Relaxed structures from a DFT study of Pb on Ir's site at the coherent twin boundary on (111) in Ir (Fm-3m)

They can include metastable forms and reference structures, such as a clean host or a free molecule. Learned potentials proposed many of the starting structures, and made any amorphous part.

A guest at one site (Ir191Pb), relaxed in r2SCAN:
192
Lattice="8.1569 -4.7094 0 0 9.4187 0 0 0 35.5277" pbc="T T T"
Ir 5.438 -3.14 2.2
Ir 1.359 -0.784 2.197
Ir 4.079 -0.784 2.197
Ir 6.799 -0.786 2.207
Ir 0 1.569 2.197
Ir 2.719 1.57 2.205
Ir 5.438 1.569 2.197
Ir 1.36 3.925 2.197
Ir 4.078 3.925 2.197
Ir 6.795 3.923 2.207
Ir 0 6.279 2.2
Ir 2.719 6.281 2.207
Ir 6.8 -3.92 4.424
Ir 5.433 -1.57 4.424
Ir 8.143 -1.562 4.405
Ir 1.358 0.784 4.423
Ir 4.08 0.784 4.423
Ir 6.795 0.79 4.424
Ir 2.719 3.142 4.423
Ir 5.451 3.147 4.405
Ir 1.357 5.49 4.424
Ir 4.081 5.49 4.424
Ir 0.005 7.849 4.424
Ir 2.719 7.833 4.405
Ir 6.794 -2.353 6.632
Ir 0.005 0.003 6.642
Ir 2.719 -0.037 6.591
Ir 5.433 0.003 6.642
Ir 8.154 0.002 6.632
Ir 1.328 2.373 6.591
Ir 4.11 2.373 6.591
Ir 6.801 2.356 6.632
Ir 2.719 4.703 6.642
Ir 5.441 4.712 6.632
Ir 1.359 7.06 6.632
Ir 4.079 7.06 6.632
Ir 5.438 -3.14 8.878
Ir 8.092 -3.147 8.878
Ir 4.117 -0.838 8.878
Ir 6.804 -0.789 8.878
Pb 2.719 1.57 8.878
Ir 5.503 1.563 8.878
Ir 6.791 3.921 8.878
Ir 1.333 3.984 8.878
Ir 4.105 3.984 8.878
Ir 0 6.279 8.878
Ir 2.719 6.287 8.878
Ir 1.321 8.581 8.878
Ir 6.794 -2.353 11.125
Ir 0.005 0.003 11.115
Ir 5.433 0.003 11.115
Ir 8.154 0.002 11.125
Ir 6.801 2.356 11.125
Ir 2.719 4.703 11.115
Ir 5.441 4.712 11.125
Ir 1.359 7.06 11.125
Ir 4.079 7.06 11.125
Ir 2.719 -0.037 11.166
Ir 1.328 2.373 11.166
Ir 4.11 2.373 11.166
Ir 6.8 -3.92 13.333
Ir 5.433 -1.57 13.333
Ir 1.358 0.784 13.334
Ir 4.08 0.784 13.334
Ir 6.795 0.79 13.333
Ir 2.719 3.142 13.334
Ir 1.357 5.49 13.333
Ir 4.081 5.49 13.333
Ir 0.005 7.849 13.333
Ir 8.143 -1.562 13.352
Ir 5.451 3.147 13.352
Ir 2.719 7.833 13.352
Ir 5.438 -3.14 15.557
Ir 1.359 -0.784 15.56
Ir 4.079 -0.784 15.56
Ir 6.799 -0.786 15.55
Ir 0 1.569 15.56
Ir 2.719 1.57 15.551
Ir 5.438 1.569 15.56
Ir 1.36 3.925 15.56
Ir 4.078 3.925 15.56
Ir 6.795 3.923 15.55
Ir 0 6.279 15.557
Ir 2.719 6.281 15.55
Ir 6.796 -2.354 17.775
Ir -0.001 0 17.772
Ir 2.719 0 17.772
Ir 5.439 0 17.772
Ir 8.155 0.001 17.775
Ir 1.36 2.354 17.772
Ir 4.078 2.354 17.772
Ir 6.799 2.356 17.775
Ir 2.719 4.71 17.772
Ir 5.44 4.71 17.775
Ir 1.36 7.062 17.775
Ir 4.078 7.062 17.775
Ir 6.797 -3.924 19.99
Ir 2.719 -1.57 19.991
Ir 5.438 -1.57 19.99
Ir 1.361 0.786 19.992
Ir 4.077 0.786 19.992
Ir 6.797 0.785 19.99
Ir 0 3.139 19.991
Ir 2.719 3.138 19.992
Ir 5.438 3.139 19.991
Ir 1.359 5.494 19.99
Ir 4.079 5.494 19.99
Ir 0 7.849 19.99
Ir 5.438 -3.14 22.212
Ir 1.359 -0.785 22.211
Ir 4.079 -0.785 22.211
Ir 6.797 -0.785 22.209
Ir 0 1.57 22.211
Ir 2.719 1.57 22.211
Ir 5.438 1.57 22.211
Ir 1.359 3.925 22.211
Ir 4.079 3.925 22.211
Ir 6.798 3.925 22.209
Ir 0 6.279 22.212
Ir 2.719 6.278 22.209
Ir 4.078 -2.355 24.416
Ir 6.798 -2.354 24.416
Ir -0.001 0 24.417
Ir 2.719 0 24.416
Ir 5.439 0 24.417
Ir 1.36 2.355 24.416
Ir 4.078 2.355 24.416
Ir 6.797 2.355 24.416
Ir 0 4.709 24.416
Ir 2.719 4.71 24.417
Ir 5.438 4.709 24.416
Ir 1.36 7.064 24.416
Ir 6.797 -3.924 26.642
Ir 2.719 -1.57 26.642
Ir 5.438 -1.57 26.642
Ir 1.36 0.785 26.642
Ir 4.078 0.785 26.642
Ir 6.798 0.785 26.642
Ir 0 3.139 26.642
Ir 2.719 3.139 26.642
Ir 5.438 3.139 26.642
Ir 1.359 5.494 26.642
Ir 4.079 5.494 26.642
Ir 0 7.849 26.642
Ir 4.078 -2.355 28.868
Ir 6.798 -2.354 28.868
Ir -0.001 0 28.868
Ir 2.719 0 28.869
Ir 5.439 0 28.868
Ir 1.36 2.355 28.869
Ir 4.078 2.355 28.869
Ir 6.797 2.355 28.868
Ir 0 4.709 28.868
Ir 2.719 4.71 28.868
Ir 5.438 4.709 28.868
Ir 1.36 7.064 28.868
Ir 5.438 -3.14 31.073
Ir 1.359 -0.785 31.074
Ir 4.079 -0.785 31.074
Ir 6.797 -0.785 31.075
Ir 0 1.57 31.074
Ir 2.719 1.57 31.074
Ir 5.438 1.57 31.074
Ir 1.359 3.925 31.074
Ir 4.079 3.925 31.074
Ir 6.798 3.925 31.075
Ir 0 6.279 31.073
Ir 2.719 6.278 31.075
Ir 6.797 -3.924 33.295
Ir 2.719 -1.57 33.294
Ir 5.438 -1.57 33.295
Ir 1.361 0.786 33.293
Ir 4.077 0.786 33.293
Ir 6.797 0.785 33.295
Ir 0 3.139 33.294
Ir 2.719 3.138 33.293
Ir 5.438 3.139 33.294
Ir 1.359 5.494 33.295
Ir 4.079 5.494 33.295
Ir 0 7.849 33.295
Ir 6.796 -2.354 35.51
Ir -0.001 0 35.513
Ir 2.719 0 35.512
Ir 5.439 0 35.513
Ir 8.155 0.001 35.51
Ir 1.36 2.354 35.512
Ir 4.078 2.354 35.512
Ir 6.799 2.356 35.51
Ir 2.719 4.71 35.513
Ir 5.44 4.71 35.51
Ir 1.36 7.062 35.51
Ir 4.078 7.062 35.51

A guest at one site (Ir191Pb), relaxed in r2SCAN:
192
Lattice="8.1569 -4.7094 0 0 9.4187 0 0 0 35.5277" pbc="T T T"
Ir 5.427 -3.134 2.183
Ir 1.361 -0.786 2.196
Ir 4.076 -0.781 2.203
Ir 6.795 -0.789 2.203
Ir 0 1.572 2.196
Ir 2.729 1.576 2.183
Ir 5.442 1.57 2.203
Ir 1.362 3.921 2.203
Ir 4.081 3.928 2.203
Ir 6.795 3.923 2.196
Ir 0 6.267 2.183
Ir 2.715 6.279 2.203
Ir 6.763 -3.905 4.371
Ir 2.713 -1.566 4.436
Ir 5.433 -1.567 4.425
Ir 1.394 0.805 4.371
Ir 4.084 0.788 4.425
Ir 6.797 0.779 4.425
Ir 0 3.132 4.436
Ir 2.724 3.143 4.425
Ir 5.444 3.143 4.436
Ir 1.359 5.488 4.425
Ir 4.073 5.497 4.425
Ir 0 7.809 4.371
Ir 4.079 -2.355 6.648
Ir 6.768 -2.306 6.647
Ir 2.776 0.001 6.647
Ir 5.438 0 6.643
Ir 6.77 2.305 6.647
Ir 1.389 2.403 6.647
Ir 4.078 2.354 6.648
Ir 0 4.71 6.648
Ir 2.719 4.709 6.643
Ir 5.381 4.71 6.647
Ir 1.387 7.015 6.647
Pb 0 0 6.667
Ir 5.447 -3.145 8.886
Ir 1.404 -0.811 8.948
Ir 4.082 -0.782 8.889
Ir 6.793 -0.783 8.889
Ir 0 1.621 8.948
Ir 2.71 1.564 8.886
Ir 5.438 1.565 8.889
Ir 1.364 3.926 8.889
Ir 4.074 3.927 8.889
Ir 6.753 3.899 8.948
Ir 0 6.29 8.886
Ir 2.718 6.274 8.889
Ir 4.079 -2.355 11.125
Ir 6.79 -2.352 11.133
Ir 0 0 11.114
Ir 2.725 0.005 11.133
Ir 5.438 0 11.124
Ir 6.799 2.347 11.133
Ir 1.367 2.357 11.133
Ir 4.078 2.354 11.125
Ir 0 4.71 11.125
Ir 2.719 4.709 11.124
Ir 5.432 4.715 11.133
Ir 1.358 7.056 11.133
Ir 6.798 -3.925 13.331
Ir 2.721 -1.571 13.334
Ir 5.437 -1.569 13.333
Ir 1.359 0.785 13.331
Ir 4.079 0.785 13.333
Ir 6.797 0.784 13.333
Ir 0 3.142 13.334
Ir 2.719 3.14 13.333
Ir 5.435 3.138 13.334
Ir 1.36 5.494 13.333
Ir 4.078 5.494 13.333
Ir 0 7.849 13.331
Ir 5.437 -3.139 15.554
Ir 1.359 -0.785 15.551
Ir 4.078 -0.784 15.555
Ir 6.797 -0.786 15.555
Ir 0 1.57 15.551
Ir 2.72 1.57 15.554
Ir 5.439 1.569 15.555
Ir 1.36 3.924 15.555
Ir 4.079 3.926 15.555
Ir 6.798 3.925 15.551
Ir 0 6.278 15.554
Ir 2.718 6.279 15.555
Ir 4.079 -2.355 17.77
Ir 6.798 -2.355 17.771
Ir 0 0 17.771
Ir 2.718 0 17.771
Ir 5.438 0 17.769
Ir 1.359 2.354 17.771
Ir 4.078 2.354 17.77
Ir 6.798 2.355 17.771
Ir 0 4.71 17.77
Ir 2.719 4.709 17.769
Ir 5.439 4.71 17.771
Ir 1.359 7.065 17.771
Ir 6.797 -3.924 19.987
Ir 2.719 -1.57 19.987
Ir 5.438 -1.569 19.988
Ir 1.36 0.785 19.987
Ir 4.079 0.785 19.988
Ir 6.797 0.785 19.988
Ir 0 3.14 19.987
Ir 2.719 3.14 19.988
Ir 5.438 3.14 19.987
Ir 1.36 5.494 19.988
Ir 4.078 5.494 19.988
Ir 0 7.849 19.987
Ir 5.438 -3.14 22.208
Ir 1.359 -0.785 22.208
Ir 4.079 -0.785 22.207
Ir 6.797 -0.785 22.207
Ir 0 1.569 22.208
Ir 2.719 1.57 22.208
Ir 5.438 1.57 22.207
Ir 1.359 3.925 22.207
Ir 4.078 3.924 22.207
Ir 6.798 3.925 22.208
Ir 0 6.279 22.208
Ir 2.719 6.279 22.207
Ir 4.078 -2.355 24.413
Ir 6.797 -2.354 24.413
Ir 0 0 24.413
Ir 2.719 0 24.413
Ir 5.438 0 24.414
Ir 1.36 2.355 24.413
Ir 4.078 2.355 24.413
Ir 6.797 2.354 24.413
Ir 0 4.709 24.413
Ir 2.719 4.709 24.414
Ir 5.438 4.709 24.413
Ir 1.36 7.064 24.413
Ir 6.798 -3.925 26.64
Ir 2.719 -1.57 26.639
Ir 5.438 -1.57 26.639
Ir 1.359 0.785 26.64
Ir 4.078 0.785 26.639
Ir 6.798 0.785 26.639
Ir 0 3.14 26.639
Ir 2.719 3.139 26.639
Ir 5.437 3.139 26.639
Ir 1.359 5.494 26.639
Ir 4.079 5.494 26.639
Ir 0 7.85 26.64
Ir 4.078 -2.354 28.866
Ir 6.797 -2.354 28.865
Ir 0 0 28.866
Ir 2.719 0 28.865
Ir 5.438 0 28.864
Ir 1.36 2.355 28.865
Ir 4.079 2.355 28.866
Ir 6.797 2.354 28.865
Ir 0 4.708 28.866
Ir 2.719 4.709 28.864
Ir 5.437 4.709 28.865
Ir 1.36 7.064 28.865
Ir 5.438 -3.14 31.071
Ir 1.358 -0.784 31.069
Ir 4.078 -0.785 31.072
Ir 6.797 -0.785 31.072
Ir 0 1.568 31.069
Ir 2.719 1.57 31.071
Ir 5.438 1.57 31.072
Ir 1.36 3.924 31.072
Ir 4.079 3.925 31.072
Ir 6.799 3.925 31.069
Ir 0 6.279 31.071
Ir 2.719 6.279 31.072
Ir 6.798 -3.925 33.291
Ir 2.719 -1.57 33.293
Ir 5.436 -1.569 33.29
Ir 1.359 0.785 33.291
Ir 4.079 0.786 33.29
Ir 6.798 0.783 33.29
Ir 0 3.14 33.293
Ir 2.72 3.14 33.29
Ir 5.438 3.139 33.293
Ir 1.359 5.493 33.29
Ir 4.077 5.495 33.29
Ir 0 7.849 33.291
Ir 4.08 -2.356 35.516
Ir 6.798 -2.354 35.504
Ir 0 0 35.51
Ir 2.72 -0.001 35.504
Ir 5.438 0 35.509
Ir 1.359 2.356 35.504
Ir 4.077 2.354 35.516
Ir 6.796 2.355 35.504
Ir 0 4.711 35.516
Ir 2.719 4.709 35.509
Ir 5.437 4.708 35.504
Ir 1.361 7.064 35.504

A guest at one site (Ir191Pb), relaxed in r2SCAN:
192
Lattice="8.1569 -4.7094 0 0 9.4187 0 0 0 35.5277" pbc="T T T"
Ir 8.123 -3.12 2.147
Ir 2.753 1.59 2.147
Ir 1.359 8.594 2.147
Ir 5.434 -3.138 2.206
Ir 4.073 -0.782 2.212
Ir 6.794 -0.782 2.206
Ir 5.442 1.572 2.206
Ir 1.359 3.918 2.212
Ir 4.082 3.927 2.206
Ir 6.803 3.928 2.212
Ir 0 6.275 2.206
Ir 2.719 6.275 2.206
Ir 5.437 -1.569 4.441
Ir 8.128 -1.52 4.441
Pb 1.359 0.785 4.43
Ir 4.136 0.785 4.441
Ir 6.797 0.785 4.441
Ir 5.439 3.14 4.441
Ir 8.128 3.089 4.441
Ir 2.748 3.189 4.441
Ir 1.359 5.493 4.441
Ir 4.078 5.494 4.441
Ir 6.74 5.495 4.441
Ir 2.748 7.799 4.441
Ir 4.083 -2.358 6.66
Ir 6.803 -2.358 6.652
Ir 2.748 -0.017 6.718
Ir 5.443 -0.003 6.66
Ir 1.359 2.389 6.718
Ir 4.073 2.352 6.652
Ir 6.793 2.352 6.66
Ir 0 4.715 6.66
Ir 2.719 4.715 6.66
Ir 5.433 4.707 6.66
Ir 8.127 4.692 6.718
Ir 1.359 7.07 6.652
Ir 8.153 -3.137 8.901
Ir 4.086 -0.789 8.913
Ir 6.803 -0.784 8.889
Ir 2.723 1.572 8.901
Ir 5.436 1.565 8.889
Ir 8.153 1.574 8.889
Ir 1.359 3.933 8.913
Ir 4.073 3.925 8.889
Ir 6.79 3.92 8.913
Ir 2.722 6.283 8.889
Ir 5.44 6.274 8.889
Ir 1.359 8.629 8.901
Ir 4.081 -2.355 11.122
Ir 6.797 -2.355 11.122
Ir -0.001 0 11.126
Ir 2.72 0 11.126
Ir 5.44 -0.002 11.122
Ir 1.359 2.356 11.126
Ir 4.079 2.355 11.122
Ir 6.794 2.354 11.122
Ir 0.001 4.712 11.122
Ir 2.718 4.712 11.122
Ir 5.436 4.707 11.122
Ir 1.359 7.064 11.122
Ir 6.796 -3.924 13.33
Ir 2.719 -1.571 13.33
Ir 5.438 -1.57 13.33
Ir 1.359 0.785 13.329
Ir 4.079 0.785 13.33
Ir 6.797 0.785 13.327
Ir -0.001 3.14 13.33
Ir 2.72 3.14 13.33
Ir 5.438 3.14 13.33
Ir 1.359 5.494 13.33
Ir 4.078 5.494 13.327
Ir 0 7.848 13.33
Ir 5.439 -3.139 15.55
Ir 1.359 -0.785 15.549
Ir 4.079 -0.785 15.55
Ir 6.797 -0.786 15.55
Ir 0 1.57 15.549
Ir 2.719 1.57 15.549
Ir 5.437 1.57 15.55
Ir 1.359 3.925 15.55
Ir 4.078 3.924 15.55
Ir 6.797 3.924 15.55
Ir 0.001 6.28 15.55
Ir 2.718 6.28 15.55
Ir 4.079 -2.355 17.767
Ir 6.797 -2.355 17.767
Ir 0 0 17.766
Ir 2.719 0 17.766
Ir 5.438 0 17.767
Ir 1.359 2.355 17.766
Ir 4.079 2.355 17.767
Ir 6.797 2.355 17.767
Ir 0 4.71 17.767
Ir 2.719 4.71 17.767
Ir 5.438 4.709 17.767
Ir 1.359 7.064 17.767
Ir 6.798 -3.924 19.984
Ir 2.719 -1.57 19.984
Ir 5.438 -1.57 19.984
Ir 1.359 0.785 19.985
Ir 4.078 0.785 19.984
Ir 6.797 0.785 19.984
Ir 0 3.139 19.984
Ir 2.719 3.139 19.984
Ir 5.438 3.14 19.984
Ir 1.359 5.494 19.984
Ir 4.078 5.494 19.984
Ir 0 7.849 19.984
Ir 5.438 -3.14 22.204
Ir 1.359 -0.785 22.204
Ir 4.079 -0.785 22.204
Ir 6.797 -0.785 22.204
Ir 0 1.57 22.204
Ir 2.719 1.57 22.204
Ir 5.438 1.57 22.204
Ir 1.359 3.925 22.204
Ir 4.078 3.924 22.204
Ir 6.797 3.924 22.204
Ir 0 6.279 22.204
Ir 2.719 6.279 22.204
Ir 4.078 -2.355 24.41
Ir 6.797 -2.354 24.41
Ir 0 0 24.41
Ir 2.718 0 24.41
Ir 5.438 0 24.41
Ir 1.359 2.354 24.41
Ir 4.079 2.355 24.41
Ir 6.797 2.355 24.41
Ir 0 4.709 24.41
Ir 2.719 4.709 24.41
Ir 5.438 4.709 24.41
Ir 1.359 7.064 24.41
Ir 6.797 -3.924 26.636
Ir 2.719 -1.57 26.636
Ir 5.437 -1.57 26.638
Ir 1.359 0.785 26.637
Ir 4.079 0.785 26.636
Ir 6.797 0.785 26.635
Ir 0 3.14 26.636
Ir 2.719 3.14 26.636
Ir 5.438 3.14 26.638
Ir 1.359 5.494 26.638
Ir 4.078 5.494 26.635
Ir 0 7.848 26.636
Ir 4.078 -2.354 28.863
Ir 6.797 -2.355 28.862
Ir 0.001 0.001 28.861
Ir 2.718 0.001 28.861
Ir 5.438 0 28.863
Ir 1.359 2.353 28.861
Ir 4.078 2.355 28.862
Ir 6.797 2.355 28.863
Ir 0 4.709 28.863
Ir 2.719 4.709 28.863
Ir 5.438 4.709 28.863
Ir 1.359 7.064 28.862
Ir 5.436 -3.138 31.067
Ir 1.359 -0.785 31.068
Ir 4.078 -0.785 31.07
Ir 6.796 -0.784 31.067
Ir 0 1.57 31.068
Ir 2.719 1.57 31.068
Ir 5.439 1.571 31.067
Ir 1.359 3.924 31.07
Ir 4.08 3.925 31.067
Ir 6.797 3.924 31.07
Ir 0 6.277 31.067
Ir 2.719 6.277 31.067
Ir 6.797 -3.925 33.284
Ir 2.72 -1.57 33.284
Ir 5.439 -1.571 33.296
Ir 1.359 0.785 33.291
Ir 4.079 0.784 33.284
Ir 6.797 0.785 33.291
Ir 0 3.14 33.284
Ir 2.719 3.14 33.284
Ir 5.436 3.139 33.296
Ir 1.359 5.496 33.296
Ir 4.078 5.494 33.291
Ir -0.001 7.849 33.284
Ir 6.786 -2.348 35.491
Ir 2.721 -0.001 35.503
Ir 5.436 0.004 35.512
Ir 8.155 -0.003 35.512
Ir 1.359 2.358 35.503
Ir 4.09 2.361 35.491
Ir 6.801 2.354 35.512
Ir 2.721 4.706 35.512
Ir 5.44 4.713 35.512
Ir 8.154 4.708 35.503
Ir 1.359 7.051 35.491
Ir 4.074 7.064 35.512

A guest at one site (Ir191Pb), relaxed in r2SCAN:
192
Lattice="8.1569 -4.7094 0 0 9.4187 0 0 0 35.5277" pbc="T T T"
Ir 5.438 -3.14 2.216
Ir 8.098 -3.14 2.217
Ir 4.108 -0.836 2.217
Ir 6.798 -0.785 2.217
Pb 2.719 1.57 2.217
Ir 5.497 1.569 2.217
Ir 6.797 3.924 2.217
Ir 1.33 3.976 2.217
Ir 4.107 3.976 2.217
Ir 0 6.279 2.216
Ir 2.719 6.28 2.217
Ir 1.33 8.583 2.217
Ir 2.719 -1.563 4.444
Ir 0.006 3.136 4.444
Ir 5.432 3.136 4.444
Ir 5.442 -1.572 4.453
Ir 1.326 0.765 4.509
Ir 4.112 0.765 4.509
Ir 6.801 0.782 4.453
Ir 8.153 3.138 4.453
Ir 2.719 3.179 4.509
Ir 1.36 5.499 4.453
Ir 4.078 5.499 4.453
Ir 6.794 5.492 4.453
Ir 4.08 -2.351 6.661
Ir 6.799 -2.358 6.661
Ir 2.719 -0.003 6.671
Ir 5.451 -0.008 6.682
Ir 1.357 2.356 6.671
Ir 4.081 2.356 6.671
Ir 6.795 2.351 6.661
Ir 0.004 4.709 6.661
Ir 2.719 4.725 6.682
Ir 5.434 4.709 6.661
Ir 8.143 4.702 6.682
Ir 1.357 7.067 6.661
Ir 5.438 -3.14 8.892
Ir 8.156 -3.14 8.898
Ir 4.079 -0.786 8.898
Ir 6.795 -0.784 8.886
Ir 2.719 1.57 8.891
Ir 5.439 1.57 8.898
Ir 1.359 3.925 8.898
Ir 4.079 3.925 8.898
Ir 6.799 3.926 8.886
Ir 0 6.279 8.892
Ir 2.719 6.277 8.886
Ir 1.359 8.633 8.898
Ir 6.796 -2.353 11.119
Ir -0.001 0 11.122
Ir 2.719 0 11.12
Ir 5.438 0 11.122
Ir 8.155 0 11.119
Ir 1.359 2.355 11.12
Ir 4.079 2.355 11.12
Ir 6.798 2.356 11.119
Ir 2.719 4.71 11.122
Ir 5.44 4.709 11.119
Ir 1.36 7.062 11.119
Ir 4.078 7.062 11.119
Ir 6.797 -3.925 13.327
Ir 2.719 -1.57 13.325
Ir 5.438 -1.57 13.327
Ir 1.359 0.785 13.326
Ir 4.079 0.785 13.326
Ir 6.798 0.784 13.327
Ir 0 3.14 13.325
Ir 2.719 3.14 13.326
Ir 5.438 3.14 13.325
Ir 1.36 5.495 13.327
Ir 4.078 5.495 13.327
Ir -0.001 7.849 13.327
Ir 5.438 -3.14 15.547
Ir 1.36 -0.785 15.547
Ir 4.078 -0.785 15.547
Ir 6.797 -0.785 15.545
Ir 0 1.57 15.547
Ir 2.719 1.57 15.545
Ir 5.438 1.57 15.547
Ir 1.359 3.924 15.547
Ir 4.079 3.924 15.547
Ir 6.798 3.925 15.545
Ir 0 6.279 15.547
Ir 2.719 6.279 15.545
Ir 4.078 -2.354 17.763
Ir 6.798 -2.354 17.763
Ir 0 0 17.764
Ir 2.719 0 17.764
Ir 5.438 0 17.764
Ir 1.36 2.355 17.764
Ir 4.078 2.355 17.764
Ir 6.797 2.355 17.763
Ir 0 4.709 17.763
Ir 2.719 4.709 17.764
Ir 5.438 4.709 17.763
Ir 1.36 7.064 17.763
Ir 6.797 -3.925 19.981
Ir 2.719 -1.57 19.981
Ir 5.438 -1.57 19.981
Ir 1.359 0.785 19.981
Ir 4.079 0.785 19.981
Ir 6.797 0.784 19.981
Ir 0 3.14 19.981
Ir 2.719 3.14 19.981
Ir 5.438 3.14 19.981
Ir 1.36 5.495 19.981
Ir 4.078 5.495 19.981
Ir 0 7.849 19.981
Ir 5.438 -3.14 22.201
Ir 1.36 -0.785 22.201
Ir 4.078 -0.785 22.201
Ir 6.797 -0.785 22.201
Ir 0 1.57 22.201
Ir 2.719 1.57 22.2
Ir 5.438 1.57 22.201
Ir 1.359 3.924 22.201
Ir 4.079 3.924 22.201
Ir 6.797 3.924 22.201
Ir 0 6.279 22.201
Ir 2.719 6.279 22.201
Ir 4.078 -2.355 24.407
Ir 6.797 -2.355 24.407
Ir 0 0 24.407
Ir 2.719 0 24.406
Ir 5.438 0 24.407
Ir 1.36 2.355 24.406
Ir 4.078 2.355 24.406
Ir 6.798 2.355 24.407
Ir 0 4.709 24.407
Ir 2.719 4.71 24.407
Ir 5.438 4.709 24.407
Ir 1.359 7.064 24.407
Ir 6.797 -3.924 26.634
Ir 2.719 -1.569 26.633
Ir 5.438 -1.57 26.634
Ir 1.36 0.785 26.631
Ir 4.078 0.785 26.631
Ir 6.797 0.785 26.634
Ir 0 3.139 26.633
Ir 2.719 3.139 26.631
Ir 5.437 3.139 26.633
Ir 1.359 5.494 26.634
Ir 4.079 5.494 26.634
Ir 0 7.849 26.634
Ir 6.796 -2.354 28.859
Ir 2.719 0 28.859
Ir 5.439 -0.001 28.861
Ir 8.155 0.001 28.859
Ir 1.36 2.354 28.859
Ir 4.078 2.354 28.859
Ir 6.799 2.356 28.859
Ir 2.719 4.71 28.861
Ir 5.44 4.71 28.859
Ir 8.156 4.709 28.861
Ir 1.36 7.062 28.859
Ir 4.078 7.062 28.859
Ir 5.438 -3.14 31.067
Ir 1.359 -0.785 31.061
Ir 4.079 -0.785 31.061
Ir 6.799 -0.786 31.073
Ir 0 1.569 31.061
Ir 2.719 1.57 31.067
Ir 5.438 1.569 31.061
Ir 1.36 3.925 31.061
Ir 4.078 3.925 31.061
Ir 6.795 3.923 31.073
Ir 0 6.279 31.067
Ir 2.719 6.281 31.073
Ir 6.8 -3.921 33.292
Ir 5.434 -1.57 33.292
Ir 8.146 -1.563 33.271
Ir 1.357 0.784 33.283
Ir 4.081 0.784 33.283
Ir 6.795 0.789 33.292
Ir 2.719 3.142 33.283
Ir 5.449 3.146 33.271
Ir 1.357 5.49 33.292
Ir 4.081 5.49 33.292
Ir 0.004 7.849 33.292
Ir 2.719 7.836 33.271
Ir 6.793 -2.352 35.512
Ir 0.006 0.003 35.521
Ir 2.719 -0.038 35.456
Ir 5.432 0.003 35.521
Ir 8.153 0.002 35.512
Ir 1.326 2.374 35.456
Ir 4.112 2.374 35.456
Ir 6.802 2.357 35.512
Ir 2.719 4.702 35.521
Ir 5.442 4.712 35.512
Ir 1.359 7.059 35.512
Ir 4.078 7.059 35.512
